Relaxed structures from a DFT study of SrTiO3 (Pm-3m); cubic perovskite structure, in shear on (001) along [110]

They can include metastable forms, forms that only their symmetry keeps from distorting, and reference structures, such as a clean host or a free molecule. Many lattices were held, and may come from another functional.

The crystal (SrTiO3), relaxed in r2SCAN with its shear strain held at 1.4% and its other strains free:
{"group": "C2/m", "cell": {"a": 5.525, "b": 5.525, "c": 3.907, "beta": 90.8}, "sites": [["O", "2b", 0, 0.5, 0], ["O", "4f", 0.25, 0.25, 0.5], ["Sr", "2a", 0, 0, 0], ["Ti", "2d", 0, 0.5, 0.5]]}

The crystal (SrTiO3), relaxed in r2SCAN with its shear strain held at 3.5% and its other strains free:
{"group": "C2/m", "cell": {"a": 5.524, "b": 5.525, "c": 3.91, "beta": 92.0}, "sites": [["O", "2b", 0, 0.5, 0], ["O", "4f", 0.25, 0.25, 0.5], ["Sr", "2a", 0, 0, 0], ["Ti", "2d", 0, 0.5, 0.5]]}

The crystal (SrTiO3), relaxed in r2SCAN with its shear strain held at 7% and its other strains free:
{"group": "C2/m", "cell": {"a": 5.521, "b": 5.524, "c": 3.923, "beta": 94.0}, "sites": [["O", "2b", 0, 0.5, 0], ["O", "4f", 0.25, 0.25, 0.5], ["Sr", "2a", 0, 0, 0], ["Ti", "2d", 0, 0.5, 0.5]]}

The crystal (SrTiO3), relaxed in r2SCAN with its shear strain held at 10.5% and its other strains free:
{"group": "C2/m", "cell": {"a": 5.516, "b": 5.523, "c": 3.944, "beta": 95.97}, "sites": [["O", "2b", 0, 0.5, 0], ["O", "4f", 0.25, 0.25, 0.5], ["Sr", "2a", 0, 0, 0], ["Ti", "2d", 0, 0.5, 0.5]]}

The crystal (SrTiO3), relaxed in r2SCAN with its shear strain held at 14% and its other strains free:
{"group": "C2/m", "cell": {"a": 5.508, "b": 5.522, "c": 3.974, "beta": 97.91}, "sites": [["O", "2b", 0, 0.5, 0], ["O", "4f", 0.25, 0.25, 0.5], ["Sr", "2a", 0, 0, 0], ["Ti", "2d", 0, 0.5, 0.5]]}

The crystal (SrTiO3), relaxed in r2SCAN with its shear strain held at 17.5% and its other strains free:
{"group": "C2/m", "cell": {"a": 5.496, "b": 5.517, "c": 4.017, "beta": 99.8}, "sites": [["O", "2b", 0, 0.5, 0], ["O", "4f", 0.25, 0.25, 0.5], ["Sr", "2a", 0, 0, 0], ["Ti", "2d", 0, 0.5, 0.5]]}

The crystal (SrTiO3), relaxed in r2SCAN with its shear strain held at 21% and its other strains free:
{"group": "C2/m", "cell": {"a": 5.475, "b": 5.508, "c": 4.078, "beta": 101.6}, "sites": [["O", "2b", 0, 0.5, 0], ["O", "4f", 0.25, 0.25, 0.5], ["Sr", "2a", 0, 0, 0], ["Ti", "2d", 0, 0.5, 0.5]]}

The crystal (SrTiO3), relaxed in r2SCAN with its shear strain held at 24.5% and its other strains free:
{"group": "C2/m", "cell": {"a": 5.449, "b": 5.496, "c": 4.155, "beta": 103.32}, "sites": [["O", "2b", 0, 0.5, 0], ["O", "4f", 0.25, 0.25, 0.5], ["Sr", "2a", 0, 0, 0], ["Ti", "2d", 0, 0.5, 0.5]]}

The crystal (SrTiO3), relaxed in r2SCAN with its shear strain held at 28% and its other strains free:
{"group": "C2/m", "cell": {"a": 5.415, "b": 5.476, "c": 4.258, "beta": 104.88}, "sites": [["O", "2b", 0, 0.5, 0], ["O", "4f", 0.25, 0.25, 0.5], ["Sr", "2a", 0, 0, 0], ["Ti", "2d", 0, 0.5, 0.5]]}

The crystal (SrTiO3), relaxed in r2SCAN with its shear strain held at 31.5% and its other strains free:
{"group": "C2/m", "cell": {"a": 5.377, "b": 5.449, "c": 4.384, "beta": 106.3}, "sites": [["O", "2b", 0, 0.5, 0], ["O", "4f", 0.25, 0.25, 0.5], ["Sr", "2a", 0, 0, 0], ["Ti", "2d", 0, 0.5, 0.5]]}

The crystal (SrTiO3), relaxed in r2SCAN with its shear strain held at 38.5% and its other strains free:
{"group": "C2/m", "cell": {"a": 5.311, "b": 5.383, "c": 4.706, "beta": 108.64}, "sites": [["O", "2b", 0, 0.5, 0], ["O", "4f", 0.25, 0.25, 0.5], ["Sr", "2a", 0, 0, 0], ["Ti", "2d", 0, 0.5, 0.5]]}

The crystal (SrTiO3), relaxed in r2SCAN with its shear strain held at 35% and its other strains free:
{"group": "C2/m", "cell": {"a": 5.343, "b": 5.417, "c": 4.537, "beta": 107.54}, "sites": [["O", "2b", 0, 0.5, 0], ["O", "4f", 0.25, 0.25, 0.5], ["Sr", "2a", 0, 0, 0], ["Ti", "2d", 0, 0.5, 0.5]]}

The crystal (SrTiO3), relaxed in PBEsol with its shear strain held at 1.4% and its other strains free:
{"group": "C2/m", "cell": {"a": 5.504, "b": 5.504, "c": 3.892, "beta": 90.8}, "sites": [["O", "2b", 0, 0.5, 0], ["O", "4f", 0.25, 0.25, 0.5], ["Sr", "2a", 0, 0, 0], ["Ti", "2d", 0, 0.5, 0.5]]}

The crystal (SrTiO3), relaxed in PBEsol with its shear strain held at 3.5% and its other strains free:
{"group": "C2/m", "cell": {"a": 5.503, "b": 5.504, "c": 3.895, "beta": 92.0}, "sites": [["O", "2b", 0, 0.5, 0], ["O", "4f", 0.25, 0.25, 0.5], ["Sr", "2a", 0, 0, 0], ["Ti", "2d", 0, 0.5, 0.5]]}

The crystal (SrTiO3), relaxed in PBEsol with its shear strain held at 7% and its other strains free:
{"group": "C2/m", "cell": {"a": 5.501, "b": 5.503, "c": 3.907, "beta": 94.0}, "sites": [["O", "2b", 0, 0.5, 0], ["O", "4f", 0.25, 0.25, 0.5], ["Sr", "2a", 0, 0, 0], ["Ti", "2d", 0, 0.5, 0.5]]}

The crystal (SrTiO3), relaxed in PBEsol with its shear strain held at 10.5% and its other strains free:
{"group": "C2/m", "cell": {"a": 5.497, "b": 5.503, "c": 3.927, "beta": 95.97}, "sites": [["O", "2b", 0, 0.5, 0], ["O", "4f", 0.25, 0.25, 0.5], ["Sr", "2a", 0, 0, 0], ["Ti", "2d", 0, 0.5, 0.5]]}

The crystal (SrTiO3), relaxed in PBEsol with its shear strain held at 14% and its other strains free:
{"group": "C2/m", "cell": {"a": 5.491, "b": 5.502, "c": 3.956, "beta": 97.92}, "sites": [["O", "2b", 0, 0.5, 0], ["O", "4f", 0.25, 0.25, 0.5], ["Sr", "2a", 0, 0, 0], ["Ti", "2d", 0, 0.5, 0.5]]}

The crystal (SrTiO3), relaxed in PBEsol with its shear strain held at 17.5% and its other strains free:
{"group": "C2/m", "cell": {"a": 5.478, "b": 5.498, "c": 3.998, "beta": 99.81}, "sites": [["O", "2b", 0, 0.5, 0], ["O", "4f", 0.25, 0.25, 0.5], ["Sr", "2a", 0, 0, 0], ["Ti", "2d", 0, 0.5, 0.5]]}

The crystal (SrTiO3), relaxed in PBEsol with its shear strain held at 21% and its other strains free:
{"group": "C2/m", "cell": {"a": 5.462, "b": 5.493, "c": 4.051, "beta": 101.64}, "sites": [["O", "2b", 0, 0.5, 0], ["O", "4f", 0.25, 0.25, 0.5], ["Sr", "2a", 0, 0, 0], ["Ti", "2d", 0, 0.5, 0.5]]}

The crystal (SrTiO3), relaxed in PBEsol with its shear strain held at 24.5% and its other strains free:
{"group": "C2/m", "cell": {"a": 5.437, "b": 5.482, "c": 4.127, "beta": 103.36}, "sites": [["O", "2b", 0, 0.5, 0], ["O", "4f", 0.25, 0.25, 0.5], ["Sr", "2a", 0, 0, 0], ["Ti", "2d", 0, 0.5, 0.5]]}

The crystal (SrTiO3), relaxed in PBEsol with its shear strain held at 28% and its other strains free:
{"group": "C2/m", "cell": {"a": 5.407, "b": 5.465, "c": 4.219, "beta": 104.97}, "sites": [["O", "2b", 0, 0.5, 0], ["O", "4f", 0.25, 0.25, 0.5], ["Sr", "2a", 0, 0, 0], ["Ti", "2d", 0, 0.5, 0.5]]}

The crystal (SrTiO3), relaxed in PBEsol with its shear strain held at 31.5% and its other strains free:
{"group": "C2/m", "cell": {"a": 5.374, "b": 5.441, "c": 4.339, "beta": 106.41}, "sites": [["O", "2b", 0, 0.5, 0], ["O", "4f", 0.25, 0.25, 0.5], ["Sr", "2a", 0, 0, 0], ["Ti", "2d", 0, 0.5, 0.5]]}

The crystal (SrTiO3), relaxed in PBEsol with its shear strain held at 38.5% and its other strains free:
{"group": "C2/m", "cell": {"a": 5.306, "b": 5.38, "c": 4.644, "beta": 108.82}, "sites": [["O", "2b", 0, 0.5, 0], ["O", "4f", 0.25, 0.25, 0.5], ["Sr", "2a", 0, 0, 0], ["Ti", "2d", 0, 0.5, 0.5]]}

The crystal (SrTiO3), relaxed in PBEsol with its shear strain held at 35% and its other strains free:
{"group": "C2/m", "cell": {"a": 5.338, "b": 5.412, "c": 4.483, "beta": 107.69}, "sites": [["O", "2b", 0, 0.5, 0], ["O", "4f", 0.25, 0.25, 0.5], ["Sr", "2a", 0, 0, 0], ["Ti", "2d", 0, 0.5, 0.5]]}

The crystal (SrTiO3), relaxed in RPBE with its shear strain held at 1.4% and its other strains free:
{"group": "C2/m", "cell": {"a": 5.617, "b": 5.617, "c": 3.972, "beta": 90.8}, "sites": [["O", "2b", 0, 0.5, 0], ["O", "4f", 0.25, 0.25, 0.5], ["Sr", "2a", 0, 0, 0], ["Ti", "2d", 0, 0.5, 0.5]]}

The crystal (SrTiO3), relaxed in RPBE with its shear strain held at 3.5% and its other strains free:
{"group": "C2/m", "cell": {"a": 5.616, "b": 5.617, "c": 3.975, "beta": 92.0}, "sites": [["O", "2b", 0, 0.5, 0], ["O", "4f", 0.25, 0.25, 0.5], ["Sr", "2a", 0, 0, 0], ["Ti", "2d", 0, 0.5, 0.5]]}

The crystal (SrTiO3), relaxed in RPBE with its shear strain held at 7% and its other strains free:
{"group": "C2/m", "cell": {"a": 5.613, "b": 5.616, "c": 3.989, "beta": 94.0}, "sites": [["O", "2b", 0, 0.5, 0], ["O", "4f", 0.25, 0.25, 0.5], ["Sr", "2a", 0, 0, 0], ["Ti", "2d", 0, 0.5, 0.5]]}

The crystal (SrTiO3), relaxed in RPBE with its shear strain held at 10.5% and its other strains free:
{"group": "C2/m", "cell": {"a": 5.607, "b": 5.614, "c": 4.012, "beta": 95.97}, "sites": [["O", "2b", 0, 0.5, 0], ["O", "4f", 0.25, 0.25, 0.5], ["Sr", "2a", 0, 0, 0], ["Ti", "2d", 0, 0.5, 0.5]]}

The crystal (SrTiO3), relaxed in RPBE with its shear strain held at 14% and its other strains free:
{"group": "C2/m", "cell": {"a": 5.598, "b": 5.611, "c": 4.045, "beta": 97.9}, "sites": [["O", "2b", 0, 0.5, 0], ["O", "4f", 0.25, 0.25, 0.5], ["Sr", "2a", 0, 0, 0], ["Ti", "2d", 0, 0.5, 0.5]]}

The crystal (SrTiO3), relaxed in RPBE with its shear strain held at 17.5% and its other strains free:
{"group": "C2/m", "cell": {"a": 5.582, "b": 5.604, "c": 4.095, "beta": 99.77}, "sites": [["O", "2b", 0, 0.5, 0], ["O", "4f", 0.25, 0.25, 0.5], ["Sr", "2a", 0, 0, 0], ["Ti", "2d", 0, 0.5, 0.5]]}

The crystal (SrTiO3), relaxed in RPBE with its shear strain held at 21% and its other strains free:
{"group": "C2/m", "cell": {"a": 5.559, "b": 5.592, "c": 4.162, "beta": 101.56}, "sites": [["O", "2b", 0, 0.5, 0], ["O", "4f", 0.25, 0.25, 0.5], ["Sr", "2a", 0, 0, 0], ["Ti", "2d", 0, 0.5, 0.5]]}

The crystal (SrTiO3), relaxed in RPBE with its shear strain held at 24.5% and its other strains free:
{"group": "C2/m", "cell": {"a": 5.529, "b": 5.574, "c": 4.253, "beta": 103.23}, "sites": [["O", "2b", 0, 0.5, 0], ["O", "4f", 0.25, 0.25, 0.5], ["Sr", "2a", 0, 0, 0], ["Ti", "2d", 0, 0.5, 0.5]]}

The crystal (SrTiO3), relaxed in RPBE with its shear strain held at 28% and its other strains free:
{"group": "C2/m", "cell": {"a": 5.492, "b": 5.547, "c": 4.372, "beta": 104.74}, "sites": [["O", "2b", 0, 0.5, 0], ["O", "4f", 0.25, 0.25, 0.5], ["Sr", "2a", 0, 0, 0], ["Ti", "2d", 0, 0.5, 0.5]]}

The crystal (SrTiO3), relaxed in RPBE with its shear strain held at 35% and its other strains free:
{"group": "C2/m", "cell": {"a": 5.413, "b": 5.474, "c": 4.703, "beta": 107.19}, "sites": [["O", "2b", 0, 0.5, 0], ["O", "4f", 0.25, 0.25, 0.5], ["Sr", "2a", 0, 0, 0], ["Ti", "2d", 0, 0.5, 0.5]]}

The crystal (SrTiO3), relaxed in RPBE with its shear strain held at 38.5% and its other strains free:
{"group": "C2/m", "cell": {"a": 5.379, "b": 5.436, "c": 4.907, "beta": 108.16}, "sites": [["O", "2b", 0, 0.5, 0], ["O", "4f", 0.25, 0.25, 0.5], ["Sr", "2a", 0, 0, 0], ["Ti", "2d", 0, 0.5, 0.5]]}

The crystal (SrTiO3), relaxed in RPBE with its shear strain held at 31.5% and its other strains free:
{"group": "C2/m", "cell": {"a": 5.451, "b": 5.514, "c": 4.523, "beta": 106.06}, "sites": [["O", "2b", 0, 0.5, 0], ["O", "4f", 0.25, 0.25, 0.5], ["Sr", "2a", 0, 0, 0], ["Ti", "2d", 0, 0.5, 0.5]]}
